Relaxed structures: P42/mnm SnO2(100) on Pn-3m SiC2N4(100)

6 cells of SnO2(100) on 2 of SiC2N4(100), with [010] along [011]; the film is strained by −1.2% and −2.3% in the plane and +2.1% along its normal. The learned potential PET-MAD placed the film on the substrate, for up to three pairs of terminations. DFT then relaxed up to 6 Å on each side of the interface, with the rest of the substrate held and the rest of the film rigid, and the same atoms of each slab alone.

The interface (24 C, 48 N, 96 O, 12 Si and 48 Sn atoms), relaxed in r2SCAN+rVV10:
228
Lattice="6.6394 6.6394 0 -6.6394 6.6394 0 0 0 51.2" pbc="T T F"
N -0.395 7.003 6.548
N 6.245 7.003 6.548
C -0.685 1.145 7.369
C -0.685 7.785 7.369
N -0.926 2.079 8.249
N -0.926 8.718 8.249
Si -2.16 2.368 9.215
Si -2.16 9.007 9.215
N -3.487 8.047 9.454
N 3.153 8.047 9.454
C -4.54 7.896 10.041
C 2.099 7.896 10.041
N -2.256 3.797 10.081
N -2.256 10.436 10.081
C -1.523 4.765 10.225
C -1.523 11.404 10.225
N -0.893 5.757 10.406
N 5.746 5.757 10.406
N 1.054 1.085 10.592
N 1.054 7.724 10.592
Si -6.588 6.684 11.477
Si 0.052 6.684 11.477
N -0.966 0.966 12.407
N -5.673 5.674 12.407
N 0.966 5.673 12.407
N -0.966 7.605 12.407
C -1.66 1.66 13.101
C -4.98 4.98 13.101
C 1.66 4.98 13.101
C -1.66 8.299 13.101
N -2.354 2.354 13.795
N -4.286 4.286 13.795
N 2.354 4.286 13.795
N -2.354 8.993 13.795
Si -3.32 3.32 14.761
Si 3.32 3.32 14.761
N 2.354 2.354 15.727
N -2.354 4.286 15.727
N 4.286 4.286 15.727
N 2.354 8.993 15.727
C 1.66 1.66 16.421
C -1.66 4.98 16.421
C 4.98 4.98 16.421
C 1.66 8.299 16.421
N 0.966 0.966 17.115
N -0.966 5.674 17.115
N 5.673 5.673 17.115
N 0.966 7.605 17.115
Si 0 0 18.081
Si 0 6.639 18.081
N -0.966 0.966 19.047
N -5.673 5.674 19.047
N 0.966 5.673 19.047
N -0.966 7.605 19.047
C -1.66 1.66 19.741
C -4.98 4.98 19.741
C 1.66 4.98 19.741
C -1.66 8.299 19.741
N -2.354 2.354 20.434
N -4.286 4.286 20.434
N 2.354 4.286 20.434
N -2.354 8.993 20.434
Si 3.103 3.106 21.349
Si 3.138 9.775 21.376
N -4.657 8.582 21.814
N 2.061 8.599 21.946
C -5.391 7.774 22.309
C 1.681 7.541 22.371
N -2.747 3.966 22.642
N 3.745 3.954 22.677
N 1.273 6.451 22.73
N -6.15 6.93 22.73
C 4.122 5.069 22.941
C -1.985 4.78 23.089
N 4.51 6.192 23.234
N -1.254 5.633 23.566
Si 6.048 6.433 23.921
Si 0.39 5.704 23.96
N 0.846 4.156 24.538
C 1.578 3.14 24.608
C 0.611 10.64 24.675
N -0.192 11.612 24.736
N 1.413 9.779 24.844
N -4.375 8.848 24.896
O -0.531 0.825 25.219
O 0.668 6.568 25.357
O -1.326 8.806 25.504
O -2.242 3.312 25.585
O -4.338 5.82 25.848
O 3.336 4.788 25.851
Sn -3.939 3.955 26.445
Sn -2.935 9.528 26.427
Sn 4.832 8.377 26.648
Sn 0.502 12.713 26.644
Sn 1.554 5.053 26.66
Sn -0.772 7.337 26.666
O -0.3 5.485 27.441
O 2.984 8.721 27.43
O 1.922 3.249 27.527
O 5.304 6.586 27.475
O -2.573 7.703 27.505
O 0.879 10.935 27.535
O -0.772 2.71 28.076
O -3.017 4.866 28.109
O 2.458 6.07 28.148
O -5.307 7.157 28.138
O 0.299 8.224 28.103
O -1.916 10.436 28.07
Sn -1.262 4.489 29.015
Sn 4.268 5.564 28.979
Sn -3.492 6.668 28.983
Sn -0.159 10.022 29.014
Sn 0.988 2.291 29.061
Sn 2.083 7.841 29.055
O 0.5 4.065 29.944
O -1.698 6.263 29.931
O 3.866 7.356 29.923
O -0.606 11.8 29.941
O -3.91 8.433 29.978
O 1.601 9.572 29.974
O -0.037 1.289 30.523
O -2.261 3.473 30.493
O 3.262 4.581 30.481
O -4.478 5.687 30.491
O 1.07 6.814 30.516
O -1.147 9.021 30.506
Sn 1.515 5.045 31.439
Sn -0.698 7.258 31.439
Sn 4.835 8.364 31.439
Sn -2.911 9.471 31.439
Sn 2.622 10.577 31.439
Sn 0.409 12.79 31.439
O 1.994 3.313 32.412
O -0.219 5.526 32.412
O 5.314 6.633 32.412
O -2.432 7.739 32.412
O 3.1 8.846 32.412
O 0.887 11.059 32.412
O -0.773 2.761 32.89
O -2.987 4.974 32.89
O 2.546 6.08 32.89
O -5.2 7.187 32.89
O 0.333 8.293 32.89
O -1.88 10.507 32.89
Sn 0.961 2.277 33.864
Sn -1.252 4.491 33.864
Sn 4.281 5.597 33.864
Sn -3.465 6.704 33.864
Sn 2.068 7.81 33.864
Sn -0.145 10.024 33.864
O 0.484 4.011 34.836
O -1.729 6.225 34.836
O 3.804 7.331 34.836
O -3.942 8.438 34.836
O 1.591 9.544 34.836
O -0.622 11.758 34.836
O -0.068 1.245 35.319
O -2.281 3.458 35.319
O 3.252 4.565 35.319
O -4.495 5.671 35.319
O 1.038 6.778 35.319
O -1.175 8.991 35.319
Sn 1.515 5.045 36.29
Sn -0.698 7.258 36.29
Sn 4.835 8.364 36.29
Sn -2.911 9.471 36.29
Sn 2.622 10.577 36.29
Sn 0.409 12.79 36.29
O 1.994 3.313 37.264
O -0.219 5.526 37.264
O 5.314 6.633 37.264
O -2.432 7.739 37.264
O 3.1 8.846 37.264
O 0.887 11.059 37.264
O -0.773 2.761 37.742
O -2.987 4.974 37.742
O 2.546 6.08 37.742
O -5.2 7.187 37.742
O 0.333 8.293 37.742
O -1.88 10.507 37.742
Sn 0.961 2.277 38.716
Sn -1.252 4.491 38.716
Sn 4.281 5.597 38.716
Sn -3.465 6.704 38.716
Sn 2.068 7.81 38.716
Sn -0.145 10.024 38.716
O 0.511 4.042 39.644
O -1.702 6.255 39.644
O 3.83 7.361 39.644
O -3.915 8.468 39.644
O 1.617 9.575 39.644
O -0.596 11.788 39.644
O -0.038 1.28 40.219
O -2.252 3.494 40.219
O 3.281 4.6 40.219
O -4.465 5.707 40.219
O 1.068 6.813 40.219
O -1.145 9.026 40.219
Sn 1.506 5.037 41.141
Sn -0.707 7.25 41.141
Sn 4.826 8.357 41.141
Sn -2.92 9.464 41.141
Sn 2.613 10.57 41.141
Sn 0.399 12.783 41.141
O 1.914 3.233 42.024
O -0.299 5.446 42.024
O 5.234 6.553 42.024
O -2.512 7.66 42.024
O 3.021 8.766 42.024
O 0.808 10.979 42.024
O -0.902 2.633 42.726
O -3.115 4.846 42.726
O 2.418 5.952 42.726
O -5.328 7.059 42.726
O 0.205 8.165 42.726
O -2.008 10.379 42.726
Sn 0.991 2.312 43.584
Sn -1.222 4.526 43.584
Sn 4.311 5.632 43.584
Sn -3.435 6.739 43.584
Sn 2.098 7.845 43.584
Sn -0.116 10.058 43.584
O 0.319 3.855 44.633
O -1.895 6.068 44.633
O 3.638 7.174 44.633
O -4.108 8.281 44.633
O 1.425 9.387 44.633
O -0.788 11.601 44.633

The strained slab of P42/mnm SnO2(100) alone (96 O and 48 Sn atoms), relaxed in r2SCAN+rVV10:
144
Lattice="6.6394 6.6394 0 -6.6394 6.6394 0 0 0 33.6" pbc="T T F"
O -0.237 1.094 7.255
O -2.45 3.307 7.255
O 3.083 4.413 7.255
O -4.663 5.52 7.255
O 0.87 6.627 7.255
O -1.343 8.84 7.255
Sn 1.535 5.079 8.301
Sn -0.678 7.292 8.301
Sn 4.855 8.398 8.301
Sn -2.891 9.505 8.301
Sn 2.642 10.611 8.301
Sn 0.428 12.825 8.301
O 1.849 3.18 9.155
O -0.364 5.393 9.155
O 5.169 6.5 9.155
O -2.577 7.606 9.155
O 2.956 8.713 9.155
O 0.743 10.926 9.155
O -0.868 2.676 9.859
O -3.081 4.889 9.858
O 2.451 5.996 9.859
O -5.295 7.102 9.859
O 0.238 8.209 9.858
O -1.975 10.422 9.859
Sn 0.939 2.27 10.742
Sn -1.274 4.483 10.742
Sn 4.259 5.59 10.742
Sn -3.487 6.696 10.742
Sn 2.045 7.803 10.742
Sn -0.168 10.016 10.742
O 0.499 4.044 11.666
O -1.714 6.257 11.666
O 3.819 7.364 11.666
O -3.927 8.47 11.666
O 1.606 9.577 11.666
O -0.607 11.79 11.666
O -0.056 1.274 12.235
O -2.27 3.488 12.235
O 3.263 4.594 12.235
O -4.483 5.701 12.235
O 1.05 6.807 12.235
O -1.163 9.021 12.235
Sn 1.499 5.043 13.163
Sn -0.714 7.256 13.163
Sn 4.819 8.363 13.163
Sn -2.927 9.469 13.163
Sn 2.606 10.576 13.163
Sn 0.393 12.789 13.163
O 1.978 3.312 14.137
O -0.235 5.525 14.137
O 5.297 6.631 14.137
O -2.449 7.738 14.137
O 3.084 8.844 14.137
O 0.871 11.057 14.137
O -0.789 2.759 14.615
O -3.002 4.972 14.615
O 2.53 6.079 14.615
O -5.216 7.185 14.615
O 0.317 8.292 14.615
O -1.896 10.505 14.615
Sn 0.945 2.276 15.589
Sn -1.268 4.489 15.589
Sn 4.265 5.596 15.589
Sn -3.481 6.702 15.589
Sn 2.052 7.809 15.589
Sn -0.161 10.022 15.589
O 0.468 4.01 16.561
O -1.745 6.223 16.561
O 3.788 7.33 16.561
O -3.958 8.436 16.561
O 1.575 9.543 16.561
O -0.638 11.756 16.561
O -0.084 1.243 17.043
O -2.297 3.457 17.043
O 3.236 4.563 17.043
O -4.511 5.67 17.043
O 1.022 6.776 17.043
O -1.191 8.989 17.043
Sn 1.499 5.043 18.015
Sn -0.714 7.256 18.015
Sn 4.819 8.363 18.015
Sn -2.927 9.469 18.015
Sn 2.606 10.576 18.015
Sn 0.393 12.789 18.015
O 1.978 3.312 18.989
O -0.235 5.525 18.989
O 5.297 6.631 18.989
O -2.449 7.738 18.989
O 3.084 8.844 18.989
O 0.871 11.057 18.989
O -0.789 2.759 19.467
O -3.002 4.972 19.467
O 2.53 6.079 19.467
O -5.216 7.185 19.467
O 0.317 8.292 19.467
O -1.896 10.505 19.467
Sn 0.945 2.276 20.441
Sn -1.268 4.489 20.441
Sn 4.265 5.596 20.441
Sn -3.481 6.702 20.441
Sn 2.052 7.809 20.441
Sn -0.161 10.022 20.441
O 0.495 4.04 21.369
O -1.718 6.253 21.369
O 3.814 7.36 21.369
O -3.931 8.467 21.369
O 1.601 9.573 21.369
O -0.612 11.786 21.369
O -0.054 1.279 21.944
O -2.268 3.492 21.944
O 3.265 4.599 21.944
O -4.481 5.705 21.944
O 1.052 6.812 21.944
O -1.161 9.025 21.944
Sn 1.49 5.036 22.865
Sn -0.723 7.249 22.865
Sn 4.81 8.355 22.865
Sn -2.936 9.462 22.865
Sn 2.597 10.569 22.865
Sn 0.383 12.782 22.865
O 1.898 3.232 23.749
O -0.315 5.445 23.749
O 5.218 6.551 23.749
O -2.528 7.658 23.749
O 3.005 8.765 23.749
O 0.792 10.978 23.749
O -0.918 2.631 24.451
O -3.131 4.844 24.451
O 2.402 5.951 24.451
O -5.344 7.058 24.451
O 0.189 8.164 24.451
O -2.024 10.377 24.451
Sn 0.975 2.311 25.308
Sn -1.238 4.524 25.308
Sn 4.295 5.631 25.308
Sn -3.451 6.737 25.308
Sn 2.082 7.844 25.308
Sn -0.132 10.057 25.308
O 0.303 3.853 26.358
O -1.911 6.066 26.358
O 3.622 7.173 26.358
O -4.124 8.279 26.358
O 1.409 9.386 26.358
O -0.804 11.599 26.358
